Relaxed structures from a DFT study of a free-standing (01-11) film of 6 cation layers cut from hexagonal (P-3m1) La2O3; indexed on a 3.9 × 3.9 × 6.1 Å cell, 2×1 cell, with 3 H2O taken up on each face per 55 Å² cell

They can include metastable forms, forms that only their symmetry keeps from distorting, and reference structures, such as a clean host or a free molecule. Many lattices were held, and may come from another functional. Learned potentials proposed many of the starting structures, and made any amorphous part.

A film (12 H, 24 La and 42 O atoms), relaxed in r2SCAN+rVV10:
78
Lattice="7.8549 0 0 1.9637 6.9654 0 0 0 34" pbc="T T F"
H 3.967 3.514 7.019
H 8.585 3.42 7.118
H 6.559 4.309 7.406
H 4.034 6.92 7.41
O 5.93 5.082 7.528
H 6.515 5.861 7.466
O 3.492 3.313 7.831
O 7.872 3.34 7.762
O 1.943 0.155 8.343
O 5.83 0.08 8.591
H 2.037 3.15 8.879
La 7.696 1.271 9.235
La 4.036 1.311 9.31
La 4.035 4.906 9.663
O 1.928 3.022 9.84
La 7.808 4.955 9.762
O 5.828 2.985 9.885
O 2.022 6.005 10.317
O 5.85 6.076 10.441
O 3.896 1.636 11.635
O 7.853 1.612 11.556
La 1.946 2.786 12.306
La 5.882 2.786 12.278
O 7.872 4.684 12.332
O 3.916 4.671 12.412
La 1.976 6.472 12.665
La 5.873 6.495 12.768
O 1.936 0.636 13.487
O 5.904 0.61 13.475
O 1.95 3.386 14.566
O 5.897 3.407 14.583
La 3.916 4.507 15.275
La 7.858 4.524 15.284
O 1.962 6.314 15.613
O 5.883 6.34 15.568
La 1.955 1.221 15.774
La 5.893 1.238 15.761
O 3.916 2.375 16.419
O 7.859 2.379 16.426
O 3.931 4.98 17.58
O 7.844 4.975 17.574
La 1.954 6.117 18.237
La 5.893 6.133 18.225
O 1.964 1.014 18.432
O 5.885 1.039 18.385
La 3.931 2.847 18.724
La 7.845 2.83 18.715
O 1.95 3.947 19.416
O 5.898 3.968 19.433
O 1.943 6.744 20.524
O 5.912 6.718 20.512
La 1.975 0.859 21.231
La 5.872 0.881 21.333
O 3.931 2.683 21.586
O 7.832 2.67 21.666
La 1.965 4.568 21.72
La 5.901 4.568 21.692
O 3.951 5.718 22.363
O 7.85 5.742 22.443
O 1.998 1.278 23.558
O 5.825 1.349 23.682
O 2.02 4.367 24.114
La 7.894 2.399 24.237
O 5.919 4.331 24.158
La 3.812 2.448 24.336
La 3.812 6.042 24.688
La 8.006 6.083 24.764
H 5.811 4.203 25.119
O 7.908 0.308 25.407
O 3.94 0.233 25.655
O 4.356 4.04 26.168
O 7.828 4.014 26.236
H 1.329 1.492 26.532
O 1.915 2.27 26.471
H 3.813 0.433 26.589
H 1.287 3.044 26.593
H 7.115 3.935 26.878
H 3.883 3.84 26.981

A film (12 H, 24 La and 42 O atoms), relaxed in r2SCAN+rVV10:
78
Lattice="7.8549 0 0 1.9637 6.9654 0 0 0 33.9" pbc="T T F"
H 3.98 3.487 6.979
H 8.714 3.321 7.05
H 6.112 4.596 7.207
H 4.374 6.739 7.588
O 8.023 3.249 7.717
H 7.226 6.556 7.66
O 3.519 3.316 7.804
O 5.886 5.331 7.79
O 5.871 0.114 8.233
O 1.962 0.199 8.339
H 2.005 3.131 8.836
La 7.764 1.256 9.145
La 4.008 1.352 9.297
La 4.065 4.937 9.592
La 7.726 4.859 9.575
O 1.96 2.943 9.793
O 5.872 2.933 9.826
O 1.93 5.98 10.167
O 5.935 6.119 10.403
O 7.869 1.568 11.462
O 3.902 1.648 11.592
La 5.915 2.769 12.227
La 1.928 2.771 12.252
O 7.865 4.605 12.316
O 3.922 4.695 12.277
La 1.966 6.43 12.544
La 5.877 6.483 12.716
O 1.916 0.608 13.417
O 5.926 0.587 13.406
O 1.963 3.368 14.507
O 5.884 3.389 14.524
La 3.913 4.493 15.23
La 7.861 4.506 15.213
O 5.883 6.327 15.5
O 1.962 6.284 15.577
La 1.953 1.198 15.707
La 5.893 1.217 15.7
O 3.915 2.353 16.363
O 7.859 2.361 16.354
O 3.935 4.955 17.525
O 7.839 4.951 17.511
La 1.951 6.094 18.176
La 5.895 6.112 18.167
O 5.888 1.016 18.318
O 1.96 0.992 18.367
La 7.844 2.809 18.648
La 3.929 2.822 18.667
O 1.948 3.923 19.356
O 5.898 3.944 19.376
O 1.941 6.725 20.466
O 5.911 6.702 20.451
La 1.971 0.841 21.172
La 5.872 0.864 21.278
O 3.929 2.665 21.53
O 7.83 2.65 21.613
La 5.9 4.549 21.634
La 1.963 4.549 21.661
O 3.95 5.699 22.304
O 7.847 5.724 22.384
O 1.996 1.258 23.499
O 5.824 1.33 23.624
O 2.017 4.348 24.055
O 5.918 4.313 24.099
La 7.893 2.38 24.179
La 3.81 2.429 24.276
La 3.81 6.023 24.63
La 8.004 6.064 24.706
H 5.809 4.184 25.06
O 7.906 0.289 25.349
O 3.938 0.214 25.597
O 4.353 4.02 26.109
O 7.826 3.997 26.179
O 1.912 2.252 26.413
H 3.811 0.417 26.53
H 1.327 1.473 26.476
H 1.284 3.026 26.536
H 7.112 3.917 26.821
H 3.879 3.819 26.921

A film (12 H, 24 La and 42 O atoms), relaxed in r2SCAN+rVV10:
78
Lattice="7.8549 0 0 1.9637 6.9654 0 0 0 34.1" pbc="T T F"
H 3.14 3.198 6.98
H 8.482 3.493 7.188
H 4.913 4.152 7.464
H 6.449 4.279 7.522
O 5.622 4.831 7.569
H 4.188 6.754 7.628
O 3.476 3.257 7.876
O 7.849 3.382 7.902
O 1.949 0.117 8.493
O 5.895 0.089 8.818
H 2.14 3.127 9.028
La 4.059 1.247 9.436
La 7.741 1.272 9.373
La 4.025 4.879 9.886
La 7.823 4.963 9.861
O 1.939 3.021 9.985
O 5.795 2.972 10.024
O 2.04 5.992 10.478
O 5.858 6.049 10.573
O 7.863 1.601 11.697
O 3.9 1.603 11.773
La 1.952 2.759 12.444
La 5.891 2.766 12.408
O 3.931 4.655 12.501
O 7.88 4.674 12.49
La 1.972 6.454 12.81
La 5.888 6.476 12.908
O 1.942 0.608 13.632
O 5.911 0.599 13.618
O 1.966 3.375 14.703
O 5.897 3.398 14.718
La 3.925 4.496 15.425
La 7.865 4.508 15.418
O 5.891 6.329 15.714
O 1.966 6.3 15.758
La 1.964 1.208 15.914
La 5.899 1.227 15.902
O 3.924 2.365 16.564
O 7.866 2.367 16.561
O 3.937 4.967 17.724
O 7.849 4.96 17.713
La 1.958 6.104 18.377
La 5.901 6.12 18.366
O 5.893 1.025 18.526
O 1.97 1.002 18.572
La 3.936 2.834 18.87
La 7.851 2.818 18.853
O 1.954 3.934 19.557
O 5.904 3.954 19.575
O 1.948 6.732 20.666
O 5.917 6.706 20.654
La 1.979 0.847 21.372
La 5.877 0.87 21.476
O 3.934 2.672 21.724
O 7.835 2.658 21.809
La 5.906 4.556 21.834
La 1.969 4.556 21.862
O 3.956 5.706 22.505
O 7.854 5.731 22.585
O 2.002 1.266 23.698
O 5.829 1.338 23.824
O 5.924 4.321 24.3
O 2.024 4.357 24.256
La 7.898 2.388 24.378
La 3.815 2.436 24.478
La 3.816 6.031 24.83
La 8.01 6.072 24.906
H 5.815 4.192 25.261
O 7.912 0.298 25.549
O 3.944 0.222 25.797
O 4.359 4.027 26.309
O 7.832 4.004 26.38
O 1.917 2.259 26.609
H 3.817 0.424 26.73
H 1.332 1.481 26.671
H 1.289 3.033 26.734
H 7.119 3.924 27.023
H 3.883 3.827 27.12
